Relaxed structures from a DFT study of these cases:
- bis(2,4-dimethylpentadienyl)ruthenium adsorbed on a full inhibitor layer of bis(dimethylamino)dimethylsilane (bound by SiMe2(NMe2)2 → SiC6H17N2* + ½ H2; 1.9 per nm²) on bare Ru(0001)
- the reaction Ru(dmpd)2 → C14H21Ru* + H* (by C-H scission; Ru(dmpd)2 = bis(2,4-dimethylpentadienyl)ruthenium) at a full inhibitor layer of bis(dimethylamino)dimethylsilane (bound by SiMe2(NMe2)2 → SiC6H17N2* + ½ H2; 1.9 per nm²) on bare Ru(0001)
- the reaction [C6H17N2Si]* + Ru(dmpd)2 → dmpd* + [C6H17N2Si]Ru(dmpd)* (Ru(dmpd)2 = bis(2,4-dimethylpentadienyl)ruthenium) at a full inhibitor layer of bis(dimethylamino)dimethylsilane (bound by SiMe2(NMe2)2 → SiC6H17N2* + ½ H2; 1.9 per nm²) on bare Ru(0001)
- bis(2,4-dimethylpentadienyl)ruthenium adsorbed on a full inhibitor layer of bis(dimethylamino)dimethylsilane (bound by SiMe2(NMe2)2 → SiC6H17N2* + ½ H2; 1.9 per nm²), less one molecule per cell, on bare Ru(0001)
- the reaction Ru(dmpd)2 → C14H21Ru* + H* (by C-H scission; Ru(dmpd)2 = bis(2,4-dimethylpentadienyl)ruthenium) at a full inhibitor layer of bis(dimethylamino)dimethylsilane (bound by SiMe2(NMe2)2 → SiC6H17N2* + ½ H2; 1.9 per nm²), less one molecule per cell, on bare Ru(0001)

They can include metastable forms and reference structures, such as a clean host or a free molecule. Learned potentials proposed many of the starting structures, and made any amorphous part.

A slab (C26H56N4Ru101Si2), relaxed in r2SCAN+rVV10 with the first 50 atoms held:
189
Lattice="13.485 0 0 -6.7425 11.6784 0 0 0 27.5" pbc="T T F"
Ru 0 1.557 6
Ru 2.697 1.557 6
Ru 5.394 1.557 6
Ru 8.091 1.557 6
Ru 10.788 1.557 6
Ru -1.349 3.893 6
Ru 1.348 3.893 6
Ru 4.045 3.893 6
Ru 6.742 3.893 6
Ru 9.439 3.893 6
Ru -2.697 6.229 6
Ru 0 6.229 6
Ru 2.697 6.229 6
Ru 5.394 6.229 6
Ru 8.091 6.229 6
Ru -4.046 8.564 6
Ru -1.349 8.564 6
Ru 1.348 8.564 6
Ru 4.045 8.564 6
Ru 6.742 8.564 6
Ru -5.394 10.9 6
Ru -2.697 10.9 6
Ru 0 10.9 6
Ru 2.697 10.9 6
Ru 5.394 10.9 6
Ru 1.348 0.779 8.126
Ru 4.045 0.779 8.126
Ru 6.742 0.779 8.126
Ru 9.439 0.779 8.126
Ru 12.136 0.779 8.126
Ru 0 3.114 8.126
Ru 2.697 3.114 8.126
Ru 5.394 3.114 8.126
Ru 8.091 3.114 8.126
Ru 10.788 3.114 8.126
Ru -1.349 5.45 8.126
Ru 1.348 5.45 8.126
Ru 4.045 5.45 8.126
Ru 6.742 5.45 8.126
Ru 9.439 5.45 8.126
Ru -2.697 7.786 8.126
Ru 0 7.786 8.126
Ru 2.697 7.786 8.126
Ru 5.394 7.786 8.126
Ru 8.091 7.786 8.126
Ru -4.046 10.121 8.126
Ru -1.349 10.121 8.126
Ru 1.348 10.121 8.126
Ru 4.045 10.121 8.126
Ru 6.742 10.121 8.126
Ru 2.691 1.558 10.244
Ru 8.084 1.552 10.238
Ru 9.448 3.884 10.242
Ru 0 6.218 10.23
Ru 2.702 6.221 10.242
Ru 5.4 6.222 10.243
Ru -4.034 8.581 10.243
Ru -1.355 8.564 10.23
Ru 6.739 8.566 10.238
Ru -2.695 10.901 10.223
Ru 2.698 10.892 10.246
Ru -0.014 1.557 10.276
Ru 5.394 1.561 10.254
Ru 10.798 1.558 10.253
Ru -1.342 3.873 10.281
Ru 1.344 3.884 10.251
Ru 4.061 3.889 10.258
Ru 6.733 3.908 10.272
Ru -2.708 6.244 10.255
Ru 8.086 6.231 10.281
Ru 1.35 8.564 10.257
Ru 4.04 8.565 10.256
Ru -5.379 10.899 10.265
Ru -0.002 10.893 10.251
Ru 5.391 10.901 10.259
Ru 1.373 0.757 12.286
Ru 4.038 0.756 12.278
Ru 6.719 0.756 12.266
Ru 9.406 0.777 12.271
Ru 2.714 3.087 12.269
Ru 8.097 3.122 12.267
Ru 10.758 3.14 12.346
Ru -1.336 5.449 12.291
Ru 4.009 5.436 12.319
Ru 9.406 5.414 12.294
Ru 1.334 5.466 12.259
Ru 0.051 7.789 12.266
Ru 2.702 7.786 12.29
Ru 5.388 7.811 12.287
Ru 8.11 7.801 12.291
Ru 1.295 10.088 12.347
Ru 4.038 10.067 12.272
Ru 6.722 10.127 12.276
Ru -1.345 10.178 12.313
Ru 12.106 0.732 12.379
Ru 0.029 3.098 12.393
Ru 5.411 3.08 12.379
Ru 6.737 5.491 12.396
Ru -2.617 7.768 12.447
Ru -4.054 10.124 12.387
H 9.436 6.939 13.272
H 9.606 1.037 14.301
H -1.48 6.126 14.305
C -1.942 7.148 14.274
C 3.677 5.155 14.419
H 8.596 8.329 14.389
C -4.692 9.411 14.351
H 1.002 1.018 14.513
H 7.772 3.236 14.465
C 10.625 3.41 14.493
H 5.024 7.344 14.464
H 1.778 7.747 14.485
H 3.361 10.981 14.49
H 3.008 4.305 14.605
Ru -0.715 8.882 14.569
H -5.605 9.955 14.608
H 0.831 11.369 14.62
N 11.683 0.656 14.685
N 0.042 2.885 14.691
N 5.682 3.058 14.666
H 6.674 7.971 14.74
C 10.262 0.322 14.848
H 4.865 1.134 14.806
H 7.18 1.592 14.792
H 2.062 2.397 14.766
H 10.771 4.451 14.803
N 6.538 5.858 14.75
H 1.899 9.898 14.753
H 9.659 3.108 14.906
H 3.19 6.027 14.861
C 0.907 10.319 14.902
C 7.039 2.648 15.035
H 1.204 4.616 14.965
H 0.612 6.534 14.951
C 5.963 7.198 15.025
H 5.452 10.324 14.985
H 2.861 0.222 15.115
C 1.108 1.964 15.063
C 0.89 7.569 15.137
Si 11.909 2.347 15.207
H 3.742 2.437 15.202
Si 5.252 4.708 15.198
C -3.62 9.786 15.249
C 4.767 2.103 15.308
H -0.52 4.829 15.255
H 8.324 4.85 15.33
H 8.451 6.59 15.257
C 0.316 4.151 15.386
C 7.789 5.77 15.535
C 5.651 11.293 15.457
H 6.722 11.457 15.466
C -2.209 7.605 15.59
C -2.641 8.961 15.829
H 9.934 0.362 15.899
C -3.799 11.135 15.885
H 1.125 1.756 16.144
H 7.238 2.789 16.109
H 5.73 7.33 16.093
H 5.763 0.028 16.223
C 0.272 9.964 16.16
H 4.996 1.992 16.376
H 0.478 3.984 16.461
H -4.732 11.141 16.463
H 5.289 11.264 16.494
H 7.582 5.843 16.611
C 1.285 7.81 16.559
H -2.986 11.393 16.558
H -1.056 6.125 16.686
C -1.935 6.758 16.807
H -2.325 9.329 16.802
H 3.064 6.656 16.892
C -0.408 11.084 16.901
H -2.794 6.107 17.013
C 0.953 9.008 17.046
C 11.902 2.327 17.092
C 5.192 4.645 17.084
H 1.591 5.81 17.301
C 2.069 6.794 17.325
H 7.092 0.04 17.383
H 4.263 4.168 17.406
H -0.724 1.828 17.549
H 11.003 1.819 17.454
H -1.623 3.348 17.479
H 6.021 4.097 17.538
H 5.193 5.649 17.515
H -1.771 7.381 17.688
H -1.069 10.725 17.694
H 1.19 9.307 18.067
H 2.193 7.094 18.367

A slab (C26H56N4Ru101Si2), relaxed in r2SCAN+rVV10 with the first 50 atoms held:
189
Lattice="13.485 0 0 -6.7425 11.6784 0 0 0 27.5" pbc="T T F"
Ru 0 1.557 6
Ru 2.697 1.557 6
Ru 5.394 1.557 6
Ru 8.091 1.557 6
Ru 10.788 1.557 6
Ru -1.349 3.893 6
Ru 1.348 3.893 6
Ru 4.045 3.893 6
Ru 6.742 3.893 6
Ru 9.439 3.893 6
Ru -2.697 6.229 6
Ru 0 6.229 6
Ru 2.697 6.229 6
Ru 5.394 6.229 6
Ru 8.091 6.229 6
Ru -4.046 8.564 6
Ru -1.349 8.564 6
Ru 1.348 8.564 6
Ru 4.045 8.564 6
Ru 6.742 8.564 6
Ru -5.394 10.9 6
Ru -2.697 10.9 6
Ru 0 10.9 6
Ru 2.697 10.9 6
Ru 5.394 10.9 6
Ru 1.348 0.779 8.126
Ru 4.045 0.779 8.126
Ru 6.742 0.779 8.126
Ru 9.439 0.779 8.126
Ru 12.136 0.779 8.126
Ru 0 3.114 8.126
Ru 2.697 3.114 8.126
Ru 5.394 3.114 8.126
Ru 8.091 3.114 8.126
Ru 10.788 3.114 8.126
Ru -1.349 5.45 8.126
Ru 1.348 5.45 8.126
Ru 4.045 5.45 8.126
Ru 6.742 5.45 8.126
Ru 9.439 5.45 8.126
Ru -2.697 7.786 8.126
Ru 0 7.786 8.126
Ru 2.697 7.786 8.126
Ru 5.394 7.786 8.126
Ru 8.091 7.786 8.126
Ru -4.046 10.121 8.126
Ru -1.349 10.121 8.126
Ru 1.348 10.121 8.126
Ru 4.045 10.121 8.126
Ru 6.742 10.121 8.126
Ru 5.387 1.558 10.25
Ru 8.082 1.556 10.228
Ru 4.062 3.889 10.246
Ru -2.702 6.235 10.222
Ru 2.697 6.227 10.232
Ru 5.401 6.228 10.218
Ru -4.041 8.575 10.24
Ru -1.342 8.58 10.247
Ru 1.347 8.556 10.25
Ru 6.73 8.562 10.243
Ru 0 10.905 10.218
Ru 2.705 10.892 10.245
Ru 2.686 1.547 10.261
Ru -0.012 1.555 10.291
Ru 10.802 1.559 10.253
Ru -1.338 3.875 10.272
Ru 1.335 3.883 10.267
Ru 6.729 3.9 10.284
Ru 9.45 3.889 10.263
Ru -0.005 6.234 10.259
Ru 8.082 6.208 10.267
Ru 4.039 8.566 10.25
Ru -5.385 10.902 10.255
Ru -2.698 10.898 10.251
Ru 5.396 10.91 10.269
Ru 1.365 0.773 12.301
Ru 4.023 0.758 12.29
Ru 6.74 0.75 12.26
Ru 9.393 0.771 12.26
Ru 2.715 3.11 12.289
Ru 8.094 3.103 12.279
Ru 10.763 3.131 12.348
Ru -1.372 5.443 12.271
Ru 4.002 5.434 12.281
Ru 1.335 5.466 12.265
Ru 9.429 5.452 12.301
Ru -2.721 7.748 12.329
Ru 2.705 7.812 12.276
Ru 5.345 7.788 12.279
Ru 8.078 7.792 12.27
Ru 1.367 10.134 12.275
Ru 4.036 10.076 12.273
Ru 6.743 10.111 12.301
Ru -1.314 10.166 12.302
Ru 12.083 0.739 12.41
Ru 5.409 3.049 12.383
Ru 0.008 3.088 12.411
Ru 6.687 5.488 12.417
Ru 0.041 7.79 12.36
Ru -4.016 10.083 12.497
H 8.103 4.684 13.31
C -5.265 9.218 14.019
H 0.953 7.761 14.135
C 3.359 4.831 14.216
C -2.62 7.03 14.213
H 8.131 8.095 14.178
H 2.834 3.846 14.297
H -2.085 6.064 14.312
H 7.259 9.696 14.324
H 9.46 0.91 14.382
C 10.474 3.334 14.482
H 4.592 7.207 14.479
Ru -1.479 8.926 14.563
N 11.572 0.651 14.724
H 4.79 0.987 14.739
H 1.569 1.73 14.661
N 5.508 2.961 14.698
H 7.591 3.25 14.74
H 2.684 5.553 14.684
H 6.194 7.929 14.742
H 0.886 10.367 14.725
H 3.268 10.908 14.667
H 9.51 2.924 14.789
N -0.091 3.003 14.817
H 10.469 4.373 14.821
N 6.166 5.818 14.844
C -4.133 9.747 14.792
H -0.502 11.528 14.759
H -5.053 11.644 14.798
C 10.161 0.275 14.955
H 7.079 1.587 14.985
H 3.554 2.2 15.007
H -0.949 4.909 14.983
H 0.809 4.893 14.95
H -0.174 6.675 14.991
C 0.15 7.711 14.972
C -0.155 10.537 15.027
C 5.522 7.13 15.06
H 5.388 10.349 15.103
C 4.583 1.946 15.229
Si 11.785 2.35 15.247
C 6.842 2.625 15.222
Si 4.918 4.58 15.153
C -0.071 4.379 15.334
C 1.046 2.295 15.432
H 6.669 11.534 15.38
H 7.996 6.645 15.467
C -2.957 7.513 15.495
C -4.418 11.062 15.455
C 5.611 11.347 15.493
H 7.953 4.9 15.566
C -3.32 8.888 15.647
H -3.516 11.638 15.627
C 7.359 5.795 15.715
H 1.745 3.021 15.851
H 9.878 0.381 16.014
H 2.854 7.289 15.959
H 5.284 7.303 16.12
H 0.748 1.628 16.246
C 0.875 8.025 16.241
H 4.71 1.83 16.313
H 6.888 2.755 16.314
C -0.567 9.967 16.284
H -0.048 4.406 16.433
H -4.921 10.916 16.424
H -1.871 6.015 16.619
H 5.344 11.374 16.558
H 1.788 6.129 16.736
C -2.702 6.709 16.744
C 2.034 7.194 16.679
H -3.283 9.247 16.673
H 7.078 5.875 16.774
H -2.097 11.418 16.824
C 0.423 9.083 16.916
C 4.631 4.57 17.015
H 9.898 6.119 17.011
C 11.703 2.355 17.135
H 3.775 3.938 17.263
C -1.359 10.77 17.283
H 4.395 5.575 17.375
H 10.811 1.821 17.474
H -1.886 3.384 17.487
H -0.925 1.914 17.649
H 5.487 4.209 17.592
H -2.471 7.361 17.588
H 2.405 7.515 17.655
H 0.819 9.352 17.896
H -0.674 11.404 17.863
H -1.874 10.128 18.004

A slab (C12H34N4Ru100Si2), relaxed in r2SCAN+rVV10 with the first 50 atoms held:
152
Lattice="13.485 0 0 -6.7425 11.6784 0 0 0 25" pbc="T T F"
Ru 0 1.557 6
Ru 2.697 1.557 6
Ru 5.394 1.557 6
Ru 8.091 1.557 6
Ru 10.788 1.557 6
Ru -1.349 3.893 6
Ru 1.348 3.893 6
Ru 4.045 3.893 6
Ru 6.742 3.893 6
Ru 9.439 3.893 6
Ru -2.697 6.229 6
Ru 0 6.229 6
Ru 2.697 6.229 6
Ru 5.394 6.229 6
Ru 8.091 6.229 6
Ru -4.046 8.564 6
Ru -1.349 8.564 6
Ru 1.348 8.564 6
Ru 4.045 8.564 6
Ru 6.742 8.564 6
Ru -5.394 10.9 6
Ru -2.697 10.9 6
Ru 0 10.9 6
Ru 2.697 10.9 6
Ru 5.394 10.9 6
Ru 1.348 0.779 8.126
Ru 4.045 0.779 8.126
Ru 6.742 0.779 8.126
Ru 9.439 0.779 8.126
Ru 12.136 0.779 8.126
Ru 0 3.114 8.126
Ru 2.697 3.114 8.126
Ru 5.394 3.114 8.126
Ru 8.091 3.114 8.126
Ru 10.788 3.114 8.126
Ru -1.349 5.45 8.126
Ru 1.348 5.45 8.126
Ru 4.045 5.45 8.126
Ru 6.742 5.45 8.126
Ru 9.439 5.45 8.126
Ru -2.697 7.786 8.126
Ru 0 7.786 8.126
Ru 2.697 7.786 8.126
Ru 5.394 7.786 8.126
Ru 8.091 7.786 8.126
Ru -4.046 10.121 8.126
Ru -1.349 10.121 8.126
Ru 1.348 10.121 8.126
Ru 4.045 10.121 8.126
Ru 6.742 10.121 8.126
Ru 2.69 1.556 10.249
Ru 8.086 1.556 10.238
Ru -4.043 8.566 10.249
Ru -1.348 8.569 10.241
Ru 1.346 8.564 10.249
Ru 6.746 8.569 10.247
Ru -5.395 10.904 10.241
Ru 2.695 10.898 10.245
Ru 5.393 10.904 10.247
Ru -0.01 1.561 10.274
Ru 5.394 1.56 10.251
Ru 10.802 1.559 10.252
Ru -1.342 3.884 10.254
Ru 1.343 3.887 10.256
Ru 4.056 3.89 10.26
Ru 6.73 3.901 10.276
Ru 9.445 3.893 10.251
Ru -2.697 6.229 10.256
Ru -0.004 6.231 10.254
Ru 2.702 6.224 10.255
Ru 5.399 6.22 10.25
Ru 8.088 6.228 10.258
Ru 4.042 8.567 10.255
Ru -2.694 10.902 10.252
Ru -0.004 10.898 10.251
Ru 6.756 0.735 12.286
Ru 1.389 0.764 12.288
Ru 4.032 0.752 12.294
Ru 9.401 0.756 12.266
Ru 2.684 3.089 12.276
Ru 8.102 3.115 12.27
Ru 10.743 3.118 12.344
Ru -1.361 5.487 12.291
Ru 1.341 5.483 12.278
Ru 4.013 5.458 12.339
Ru 9.448 5.477 12.288
Ru -2.692 7.793 12.304
Ru -0.001 7.793 12.299
Ru 2.662 7.804 12.295
Ru 5.385 7.822 12.277
Ru 8.136 7.823 12.282
Ru -4.047 10.128 12.303
Ru -1.35 10.118 12.304
Ru 1.344 10.119 12.305
Ru 4.025 10.089 12.285
Ru 6.761 10.102 12.283
Ru 12.126 0.732 12.38
Ru 0.014 3.127 12.405
Ru 5.397 3.082 12.38
Ru 6.768 5.491 12.385
C 10.435 3.058 14.474
C 3.799 5.485 14.48
H 5.486 7.521 14.494
N 12.054 0.573 14.645
H 7.619 2.817 14.602
N 5.517 3.027 14.648
H -1.289 5.07 14.616
N -0.143 3.264 14.716
N 6.708 5.762 14.665
H 7.237 7.808 14.699
H 4.1 10.516 14.7
H 0.659 0.183 14.805
H 9.927 0.349 14.768
H 4.488 1.197 14.831
H 6.726 1.314 14.833
H 9.552 2.488 14.778
H 2.914 4.93 14.797
H 0.459 5.289 14.808
H 6.366 10.444 14.823
H 3.461 2.629 14.887
H 10.321 4.069 14.878
H 8.766 6.115 14.915
H 3.654 6.505 14.855
C 6.398 7.17 15.002
H 1.437 1.896 15.062
C 6.756 2.377 15.103
C -0.393 4.671 15.11
C 4.099 11.537 15.112
C 4.412 2.223 15.213
Si 11.914 2.285 15.181
H 1.848 3.599 15.222
H 8.282 4.445 15.216
Si 5.312 4.746 15.169
C 6.452 11.48 15.178
C 7.986 5.477 15.349
C 1.081 2.856 15.425
H 6.243 7.297 16.084
H 6.885 2.46 16.192
H -0.523 4.769 16.198
H 4.086 11.463 16.208
H 4.459 2.194 16.31
H 6.452 11.471 16.277
H 7.909 5.695 16.423
H 0.926 2.818 16.512
C 11.875 2.23 17.067
C 5.339 4.714 17.055
H 10.907 1.842 17.392
H 4.42 4.258 17.43
H 5.361 5.733 17.447
H -0.837 1.615 17.532
H -1.524 3.236 17.484
H 6.182 4.176 17.495
